Relaxed structures: Fm-3m TiC(100) on I41/amd ScVO4(110)

6 cells of TiC(100) on 2 of ScVO4(110), with [011] along [001]; the film is strained by +4.4% and +0.0% in the plane and −0.9% along its normal. The learned potential PET-MAD placed the film on the substrate, for up to three pairs of terminations. DFT then relaxed up to 6 Å on each side of the interface, with the rest of the substrate held and the rest of the film rigid, and the same atoms of each slab alone.

The strained slab of Fm-3m TiC(100) alone (36 C and 36 Ti atoms), relaxed in r2SCAN+rVV10:
72
Lattice="3.2922 5.1561 0 -8.0754 5.1561 0 0 0 24" pbc="T T F"
C 0.124 3.388 6.637
C -2.568 5.107 6.637
C 1.77 5.966 6.637
C -5.26 6.826 6.637
C -0.922 7.685 6.637
C -3.614 9.404 6.637
Ti 0.647 1.239 6.729
Ti -2.045 2.958 6.729
Ti 2.293 3.817 6.729
Ti -4.736 4.677 6.729
Ti -0.398 5.536 6.729
Ti -3.09 7.255 6.729
C 0.647 1.24 8.78
C -2.045 2.958 8.78
Ti 0.124 3.388 8.8
C 2.293 3.817 8.78
C -4.737 4.677 8.78
Ti -2.568 5.107 8.8
C -0.399 5.536 8.78
Ti 1.77 5.966 8.8
Ti -5.259 6.825 8.8
C -3.091 7.255 8.78
Ti -0.921 7.685 8.8
Ti -3.613 9.403 8.8
Ti 0.647 1.239 10.933
Ti -2.045 2.958 10.933
C 0.124 3.387 10.919
Ti 2.293 3.817 10.933
Ti -4.736 4.677 10.933
C -2.568 5.106 10.919
Ti -0.398 5.536 10.933
C 1.77 5.965 10.919
C -5.259 6.825 10.919
Ti -3.09 7.255 10.933
C -0.922 7.684 10.919
C -3.613 9.403 10.919
C 0.648 1.238 13.076
C -2.044 2.957 13.076
Ti 0.124 3.388 13.069
C 2.294 3.816 13.076
C -4.736 4.675 13.076
Ti -2.568 5.107 13.069
C -0.398 5.535 13.076
Ti 1.77 5.966 13.069
Ti -5.26 6.826 13.069
C -3.09 7.253 13.076
Ti -0.922 7.685 13.069
Ti -3.613 9.404 13.069
Ti 0.648 1.24 15.197
Ti -2.044 2.959 15.197
C 0.123 3.387 15.21
Ti 2.294 3.818 15.197
Ti -4.736 4.677 15.197
C -2.569 5.106 15.21
Ti -0.398 5.537 15.197
C 1.769 5.965 15.21
C -5.261 6.824 15.21
Ti -3.09 7.255 15.197
C -0.923 7.684 15.21
C -3.615 9.402 15.21
Ti 0.125 3.387 17.263
Ti -2.567 5.106 17.263
Ti 1.771 5.965 17.263
Ti -5.258 6.825 17.263
Ti -0.921 7.684 17.263
Ti -3.612 9.403 17.263
C 0.648 1.24 17.356
C -2.044 2.959 17.356
C 2.294 3.818 17.356
C -4.736 4.678 17.356
C -0.398 5.537 17.356
C -3.09 7.256 17.356
